Relaxed structures: amorphous Hf66Ta17Zr17 oxide

A learned potential made each cell by melting and quenching, and DFT then relaxed it at 0 K.

A cell of the glass, with its volume free (Hf21O67Ta6Zr5), relaxed in r2SCAN+rVV10:
99
Lattice="10.8984 0 0 0 10.8984 0 0 0 10.8984" pbc="T T T"
Hf 5.202 4.335 0.319
O 6.238 2.592 0.392
O 3.435 1.795 0.522
O 6.159 6.066 0.547
O 5.967 10.614 0.577
Hf 1.841 3.184 0.726
O 3.218 7.232 0.714
O 9.883 9.673 0.682
O 3.288 4.709 0.929
O 10.839 2.655 0.952
O 10.553 6.56 1.052
Hf 5.194 7.715 1.207
Ta 4.128 0.19 1.332
Hf 9.775 0.915 1.318
O 8.497 3.036 1.505
Hf 10.062 4.552 1.611
Hf 9.002 7.745 1.619
O 7.061 8.387 1.999
O 7.954 0.611 2.129
O 1.154 4.637 2.157
Hf 6.829 2.409 2.442
O 5.561 4.031 2.409
O 8.54 5.843 2.396
O 4.628 9.34 2.367
O 2.641 10.755 2.543
Hf 2.599 6.118 2.598
O 5.392 0.959 2.75
O 1.89 2.384 2.832
O 4.629 6.54 2.861
Hf 6.618 10.141 2.925
O 10.697 0.687 3.039
O 9.88 8.476 3.196
O 2.212 8.009 3.285
O 10.037 3.99 3.614
Ta 1.45 0.843 3.925
O 3.182 4.596 3.915
O 1.107 6.069 4.127
Hf 3.365 9.421 4.101
Zr 1.146 3.975 4.217
Hf 5.12 4.992 4.21
O 7.229 3.315 4.286
Hf 8.454 5.13 4.29
Hf 0.381 7.952 4.416
O 7.643 10.611 4.522
O 1.21 9.873 4.632
O 6.746 6.217 4.673
O 5.42 9.27 4.709
O 3.347 0.472 4.845
O 9.622 6.547 5.118
O 1.177 2.118 5.346
O 4.351 6.377 5.707
Zr 5.97 7.663 5.98
O 5.935 1.132 6.241
O 0.307 4.307 6.166
O 5.594 4.046 6.28
O 8.604 4.424 6.297
O 7.755 8.609 6.315
O 3.163 9.118 6.265
Ta 7.217 10.412 6.342
Hf 7.218 2.878 6.372
O 8.569 0.984 6.501
O 0.408 7.627 6.522
Zr 4.136 0.186 6.674
Ta 10.134 5.77 6.823
O 2.875 4.139 7.005
O 5.536 9.568 7.289
O 2.515 1.195 7.439
Hf 1.413 2.902 7.39
Hf 4.38 5.272 7.45
Hf 1.956 8.284 7.588
O 6.042 6.642 7.768
O 10.571 2.084 8.089
O 7.793 2.525 8.336
O 0.527 5.69 8.258
O 8.9 6.225 8.266
O 3.139 6.894 8.294
Ta 9.145 0.968 8.38
O 7.485 10.624 8.461
O 4.591 0.643 8.748
O 1.806 9.908 8.738
O 10.053 10.144 8.703
Zr 2.662 0.797 9.5
O 1.927 2.69 9.507
O 4.124 4.893 9.492
Hf 7.066 6.542 9.509
Zr 5.823 10.119 9.524
O 6.659 4.551 9.591
O 0.875 7.798 9.784
Hf 10.303 6.209 9.89
Hf 2.586 6.063 10.119
O 5.806 8.151 10.093
Ta 0.233 9.629 10.117
O 8.914 1.297 10.294
Hf 7.936 3.135 10.299
O 8.643 7.457 10.44
O 9.234 4.627 10.541
O 1.025 4.943 10.582
O 3.641 10.124 10.682
O 0.941 0.319 10.821

A cell of the glass, with its volume free (Hf22O69Ta6Zr5), relaxed in r2SCAN+rVV10:
102
Lattice="10.8219 0 0 0 10.8219 0 0 0 10.8219" pbc="T T T"
O 2.956 5.998 0.175
O 5.352 5.669 0.29
Zr 7.11 9.483 0.3
O 9.83 2.095 0.412
O 10.472 4.871 0.404
O 4.076 2.17 0.873
Zr 6.16 1.599 0.966
Hf 4.022 4.293 0.964
O 1.982 3.704 1.212
Ta 6.994 5.276 1.16
O 5.454 10.263 1.214
Ta 2.286 1.736 1.48
O 5.967 3.68 1.618
O 8.487 3.993 1.587
O 8.497 6.582 1.622
O 0.87 8.863 1.616
O 7.885 1.051 1.793
O 8.36 9.252 1.956
O 0.41 1.046 2.202
Hf 10.021 5.436 2.305
O 2.869 0.26 2.536
Zr 9.309 2.225 2.502
O 6.294 6.41 2.589
Hf 10.242 9.862 2.578
O 3.784 5.046 2.811
O 0.999 6.164 2.82
O 5.52 1.186 3.004
Hf 4.562 10.115 2.988
O 3.421 8.297 3.133
O 10.684 3.752 3.221
Zr 7.869 7.727 3.281
O 2.275 2.52 3.491
O 9.986 8.075 3.597
O 6.075 8.732 3.626
Hf 1.946 4.53 3.681
Hf 4.648 6.773 3.764
O 9.737 0.618 4
O 7.786 2.878 3.985
Hf 1.45 7.902 3.958
O 0.945 9.871 3.993
O 8.687 5.761 4.202
Hf 1.1 1.074 4.263
Hf 6.39 1.54 4.736
O 2.836 6.293 4.673
O 5.959 5.314 5.051
O 4.864 10.517 5.065
O 7.552 10.691 5.188
O 7.864 8.086 5.36
Hf 7.753 4.324 5.46
O 0.482 6.836 5.573
O 4.919 7.808 5.563
O 2.313 0.419 5.737
O 4.884 2.361 5.713
O 1.558 4.372 5.661
O 10.807 1.979 5.795
O 2.199 8.458 5.927
Ta 6.301 9.264 5.898
Hf 9.404 6.815 5.966
Hf 9.333 0.537 6.108
O 10.259 9.559 6.34
O 9.633 4.661 6.4
O 7.61 2.343 6.465
Hf 4.129 0.797 6.744
Hf 2.238 6.381 6.665
O 3.907 4.961 6.813
Hf 5.491 6.315 6.802
O 7.517 5.779 7.013
Ta 1.619 9.884 7.038
Zr 0.379 3.592 7.065
O 5.938 10.767 7.218
O 2.547 2.432 7.445
O 6.451 8.177 7.507
O 0.281 0.413 7.88
O 9.319 7.372 7.884
O 8.448 10.736 7.867
Ta 3.896 3.501 8.019
O 3.57 7.166 7.994
O 3.117 10.349 7.999
O 1.258 5.345 8.102
O 5.173 2.157 8.307
Hf 9.754 9.3 8.449
Hf 7.194 1.497 8.455
O 0.967 8.735 8.491
O 9.145 2.306 8.62
O 5.677 5.903 8.747
Hf 7.498 6.974 8.909
O 0.415 3.327 9.256
Hf 0.073 1.28 9.698
O 3.303 3.984 9.691
O 8.419 8.616 9.803
Hf 4.285 7.081 9.88
O 6.844 0.327 10.098
O 7.148 2.789 10.17
Hf 9.052 3.628 10.215
Hf 1.349 5.05 10.172
O 7.932 5.436 10.2
O 6.082 7.961 10.33
O 10.567 10.102 10.276
O 0.655 7.003 10.352
O 3.094 8.679 10.471
O 1.808 1.083 10.608
Ta 1.257 8.694 10.568

A cell of the glass, with its volume free (Hf21O66Ta4Zr7), relaxed in r2SCAN+rVV10:
98
Lattice="10.6524 0 0 0 10.6524 0 0 0 10.6524" pbc="T T T"
Hf 3.216 2.382 0.009
Zr 7.682 6.902 0.29
O 7.139 9.053 0.546
O 4.741 7.406 0.573
O 1.905 7.952 0.774
O 9.333 0.14 0.878
Ta 0.382 1.173 0.941
Hf 2.958 6.221 0.914
O 3.31 4.125 1.072
O 9.022 4.782 1.173
O 4.803 9.706 1.3
O 4.729 2.03 1.365
O 0.921 5.526 1.351
O 9.29 7.978 1.356
O 2.246 1.281 1.474
Hf 7.954 2.981 1.451
O 10.163 2.596 1.84
Hf 0.492 8.311 2.084
O 7.494 1.057 2.233
O 6.406 4.019 2.252
O 6.949 6.735 2.334
Hf 8.309 9.668 2.307
O 0.726 10.331 2.298
Hf 5.534 0.583 2.52
Hf 5.333 7.923 2.462
O 3.99 6.118 2.663
Hf 4.426 3.69 2.762
Hf 10.534 4.605 2.987
O 6.554 9.466 3.238
O 8.606 3.55 3.424
Hf 2.167 0.713 3.504
O 1.386 7.64 3.656
O 9.538 8.935 3.741
O 3.933 10.581 3.656
O 5.397 2.126 3.78
O 1.808 5.007 3.819
Hf 7.189 5.146 3.846
O 2.797 2.568 3.85
O 9.315 5.952 3.916
O 4.352 8.069 4.177
O 5.181 4.559 4.512
Zr 2.842 6.686 4.542
O 10.158 0.96 4.674
O 0.145 3.454 4.684
O 1.893 10.139 5.041
Ta 9.087 2.532 5.094
O 6.97 6.763 5.114
Hf 8.909 7.537 5.162
O 7.556 1.333 5.307
Zr 2.121 3.73 5.532
O 7.509 3.907 5.527
Hf 5.807 2.764 5.572
Hf 4.02 9.571 5.558
Zr 10.65 9.996 5.805
O 5.208 0.594 6.001
O 8.532 9.473 6.062
O 10.609 7.897 6.204
O 2.454 5.561 6.282
O 3.055 7.927 6.28
O 3.921 2.878 6.466
O 5.837 8.859 6.567
Hf 7.056 10.608 6.779
O 9.405 2.756 6.937
O 8.482 6.866 7.122
O 1.251 3.355 7.211
Hf 6.452 7.057 7.157
O 3.267 10.437 7.26
O 0.616 0.282 7.414
O 6.315 2.024 7.529
O 4.748 6.073 7.595
Zr 4.331 1.422 7.853
Hf 2.679 6.795 7.952
O 8.488 0.823 8.127
O 6.796 4.638 8.104
Hf 10.099 7.415 8.246
Hf 0.449 2.104 8.382
Hf 7.913 2.931 8.401
O 1.291 8.354 8.381
O 2.485 1.689 8.77
O 0.854 5.912 8.786
Hf 2.183 10.069 8.859
O 6.311 10.21 8.887
O 3.701 8.446 9.027
O 9.202 8.94 9.123
Ta 5.257 4.972 9.219
O 6.437 7.526 9.218
O 4.64 3.17 9.319
O 9.684 3.345 9.322
O 3.425 5.726 9.641
O 9.144 6.255 9.71
O 3.98 0.184 9.839
Zr 8.211 10.454 9.805
O 0.587 0.37 9.886
Ta 5.118 9.1 10.099
O 7.589 2.168 10.278
Zr 10.549 4.867 10.316
O 1.125 2.865 10.452
O 6.386 5.238 10.65

A cell of the glass, with its volume free (Hf21O67Ta6Zr5), relaxed in r2SCAN+rVV10:
99
Lattice="10.6422 0 0 0 10.6422 0 0 0 10.6422" pbc="T T T"
O 7.639 0.78 0.001
O 5.573 6.322 0.166
O 5.481 1.467 0.472
Hf 4.898 8.155 0.456
O 9.61 2.792 0.628
Hf 9.532 0.803 0.692
O 6.845 8.927 0.732
O 2.682 0.832 0.883
Ta 8.633 8.347 0.87
Hf 1.545 8.15 1.246
O 7.209 4.821 1.362
Hf 5.895 3.218 1.482
Hf 6.521 0.214 1.722
O 3.993 3.862 1.748
Ta 2.692 5.262 1.683
O 4.799 9.777 1.81
O 3.389 7.271 1.937
O 10.284 8.457 2.024
O 1.462 3.865 2.052
O 1.033 6.348 2.074
O 8.504 10.114 2.109
O 8.425 6.985 2.222
O 10.453 1.126 2.479
O 7.404 2.03 2.543
Hf 10.355 3.154 2.519
O 1.647 9.647 2.551
Hf 3.28 0.269 2.702
O 5.003 1.608 3.038
O 5.878 7.136 3.106
O 9.178 4.64 3.237
Hf 7.166 5.69 3.327
O 5.812 4.084 3.383
Hf 10.153 6.671 3.43
O 3.232 5.418 3.64
Hf 10.349 10.049 3.628
O 2.469 1.78 3.849
Hf 3.683 3.347 3.903
Hf 4.099 7.401 3.915
O 3.713 9.44 4.196
Hf 6.738 2.506 4.45
O 10.589 2.911 4.58
O 10.286 8.263 4.587
O 8.517 6.457 4.768
O 0.401 5.63 5.02
O 2.289 7.55 4.957
O 1.034 10.622 5.044
O 8.899 10.328 5.113
O 7.129 4.483 5.385
O 6.527 0.759 5.454
O 4.901 2.869 5.464
O 2.394 3.765 5.493
Zr 9.355 4.44 5.52
O 8.391 2.416 5.67
O 4.72 6.246 5.663
Hf 1.299 1.991 5.815
Hf 2.525 9.419 5.937
Zr 2.256 5.806 6.012
Hf 8.841 8.177 6.079
O 6.896 8.237 6.164
O 2.892 0.884 6.441
Ta 8.204 0.722 6.648
O 4.491 9.626 6.64
Zr 4.886 0.993 6.766
Hf 5.538 4.579 6.768
O 10.354 1.184 7.16
O 3.259 7.592 7.247
O 0.798 8.752 7.245
O 10.153 4.11 7.273
O 9.277 6.759 7.35
Zr 5.359 7.894 7.333
O 3.609 4.774 7.571
O 8.86 9.685 7.565
O 5.904 2.802 7.7
O 6.636 0.288 7.856
O 1.374 6.042 7.949
O 1.621 2.702 8.145
O 6.275 5.784 8.212
Hf 10.587 10.211 8.44
O 8.304 1.895 8.467
O 4.502 1.006 8.843
Hf 2.075 7.988 8.76
O 2.015 10.113 8.76
Zr 10.075 2.898 8.899
Ta 2.394 4.351 9.008
Hf 10.088 6.031 8.952
O 5.275 8.472 9.188
Ta 6.39 1.661 9.3
O 8.692 4.572 9.338
Hf 2.629 1.242 9.656
O 0.315 1.14 9.82
O 0.571 4.442 9.775
O 3.336 3.146 10.011
O 6.357 3.533 10.074
Ta 7.044 5.386 10.051
O 0.53 7.496 10.052
O 8.419 6.925 10.163
O 9.664 9.597 10.3
O 2.777 5.724 10.456
O 2.955 8.564 10.498

A cell of the glass, with its volume free (Hf21O67Ta6Zr5), relaxed in r2SCAN+rVV10:
99
Lattice="10.8997 0 0 0 10.8997 0 0 0 10.8997" pbc="T T T"
Hf 4.27 1.8 0.002
O 7.978 6.061 0.269
O 7.903 2.943 0.617
O 1.902 4.219 0.667
O 5.377 6.376 0.727
O 2.396 1.552 0.817
O 6.971 8.436 0.776
Hf 3.831 5.109 0.906
Hf 0.596 2.75 0.989
Hf 1.393 10.636 1.014
O 5.015 3.46 1.218
O 10.39 9.628 1.172
Ta 6.413 10.241 1.154
O 10.045 4.301 1.354
O 5.805 1.268 1.5
Hf 6.928 6.62 1.947
Ta 6.715 2.933 2.136
O 5.054 9.595 2.34
O 0.195 0.937 2.398
O 7.843 10.584 2.378
O 6.679 4.725 2.567
O 2.547 10.629 2.742
O 3.286 5.612 2.788
O 8.801 6.372 2.911
O 0.756 3.228 3.081
Hf 9.672 10.306 3.088
O 3.264 2.631 3.262
O 8.532 2.887 3.291
Hf 9.668 4.59 3.319
Hf 1.699 1.392 3.804
O 6.296 7.117 3.882
Ta 4.042 9.938 3.883
O 6.278 2.262 4.043
Hf 2.197 4.415 4.08
O 9.293 8.683 4.107
O 3.433 8.297 4.341
O 0.25 5.209 4.536
O 8.994 0.613 4.636
O 0.58 10.534 4.588
Hf 4.394 6.503 4.686
Hf 8.188 7.188 4.749
O 5.698 10.114 4.832
Hf 4.457 2.511 4.907
O 4.357 4.465 4.87
O 3.394 0.613 4.984
Ta 8.044 2.066 5.102
O 8.305 4.991 5.052
O 2.102 2.754 5.443
O 2.432 6.025 5.406
O 9.458 6.6 6.33
O 7.026 1.214 6.436
O 9.172 2.929 6.371
Hf 0.68 6.191 6.361
O 7.573 8.286 6.416
Ta 0.415 10.144 6.408
O 4.931 7.011 6.46
Zr 6.648 10.133 6.523
O 0.396 8.197 6.596
O 0.394 1.164 6.892
O 4.379 2.366 6.916
O 6.776 4.171 7.038
Ta 8.541 4.837 7.026
O 9.485 10.04 7.019
O 2.147 10.367 7.188
Hf 2.564 1.467 7.253
O 10.544 4.634 7.433
O 5.122 10.272 7.634
Hf 9.236 8.158 7.716
O 3.469 4.804 7.874
Hf 10.482 2.588 8.067
O 1.607 2.913 8.235
O 1.544 6.246 8.171
Zr 4.032 6.745 8.201
Zr 5.134 3.801 8.261
O 2.775 8.34 8.407
O 8.396 6.234 8.541
O 9.295 1.08 8.885
O 8.63 3.643 8.873
O 5.701 5.672 8.993
O 3.304 0.973 9.133
Hf 3.889 9.884 9.122
O 8.06 8.782 9.22
O 10.685 8.826 9.191
O 5.152 8.194 9.327
Hf 1.892 4.549 9.438
O 5.837 2.229 9.454
Hf 1.417 7.686 9.74
Hf 7.736 1.989 9.808
Hf 6.805 7.2 9.842
O 0.022 3.429 9.994
O 3.747 3.649 10.018
Zr 9.603 10.291 10.185
O 0.164 6.136 10.255
O 2.943 6.269 10.28
Zr 9.476 5.001 10.379
O 7.744 0.149 10.696
O 0.146 0.814 10.698
O 2.255 9.292 10.731
O 4.949 10.637 10.718

A cell of the glass, with its volume free (Hf22O69Ta6Zr5), relaxed in r2SCAN+rVV10:
102
Lattice="10.9087 0 0 0 10.9087 0 0 0 10.9087" pbc="T T T"
O 2.023 2.472 0.141
O 8.057 3.241 0.255
O 10.564 4.974 0.265
O 7.823 9.76 0.312
O 4.539 2.035 0.418
Zr 8.614 5.265 0.396
O 1.854 5.714 0.357
Ta 3.37 6.805 0.526
O 5.263 6.851 0.799
O 2.66 8.57 0.809
O 10.553 2.471 0.992
Hf 5.905 0.572 1.058
O 8.275 7.106 1.124
Hf 6.621 8.324 1.076
O 0.363 0.06 1.167
O 10.662 8.053 1.196
Hf 1.044 3.995 1.481
O 7.692 0.94 1.746
O 3.15 4.166 1.857
Hf 3.298 2.046 2.139
Hf 8.781 2.459 2.069
O 8.607 4.557 2.335
O 5.436 9.581 2.252
O 2.706 0.079 2.546
O 3.181 6.834 2.601
Ta 9.427 8.173 2.601
O 5.065 1.2 2.781
Hf 3.353 9.121 2.831
O 1.35 2.253 2.981
O 7.503 8.416 3.001
O 5.981 5.645 3.069
Hf 0.691 0.052 3.283
O 0.713 4.729 3.316
O 1.444 8.842 3.319
O 9.877 9.818 3.311
Zr 4.155 4.974 3.519
O 9.923 1.609 3.691
O 7.328 2.689 3.708
O 10.117 6.961 3.789
O 3.803 2.959 3.897
Zr 1.306 6.767 3.987
Hf 7.454 4.732 4.06
Hf 6.249 9.374 4.305
O 4.343 8.967 4.536
Hf 5.461 2.017 4.584
O 6.784 0.304 4.679
Hf 0.34 3.089 4.756
O 9.232 3.792 4.987
O 2.91 5.539 5.004
O 5.616 4.12 5.051
O 1.312 0.294 5.183
Hf 8.503 1.554 5.235
O 1.423 7.684 5.615
O 7.331 8.491 5.735
O 7.599 5.527 5.913
O 1.958 2.733 6.009
O 9.057 10.641 5.988
O 4.399 1.037 6.077
O 0.44 4.741 6.053
O 6.754 2.249 6.299
O 10.127 2 6.414
O 9.781 7.092 6.592
Ta 8.963 8.762 6.606
Hf 2.403 0.866 6.726
Hf 2.412 4.599 6.797
Hf 9.448 5.08 6.754
Zr 6.203 4.33 7.047
O 10.813 9.505 7.229
Hf 1.435 8.249 7.45
O 4.137 3.777 7.453
O 2.785 9.715 7.588
Hf 5.655 1.162 7.703
O 5.535 6.156 7.681
Hf 10.134 0.482 7.788
O 8.115 3.85 7.817
O 1.969 6.295 7.815
O 7.948 0.695 8.172
O 5.603 10.106 8.206
O 1.115 1.113 8.262
O 8.446 9.053 8.358
O 3.835 1.171 8.662
O 9.982 5.389 8.682
O 5.928 2.937 8.778
O 1.931 3.982 8.863
Hf 7.953 2.52 9.333
O 9.93 1.974 9.422
Hf 0.823 5.658 9.431
O 0.822 7.802 9.442
Hf 3.755 9.923 9.398
Ta 5.593 6.458 9.486
Ta 7.164 10.008 9.453
Zr 3.74 3.158 9.598
O 3.849 7.749 9.669
O 10.519 10.483 9.744
O 6.596 8.067 9.788
O 7.072 5.412 9.94
O 6.7 0.959 10.08
O 4.205 5.173 10.134
O 2.156 10.689 10.289
Ta 0.508 1.252 10.514
O 5.29 9.926 10.734
Hf 0.742 9.219 10.877
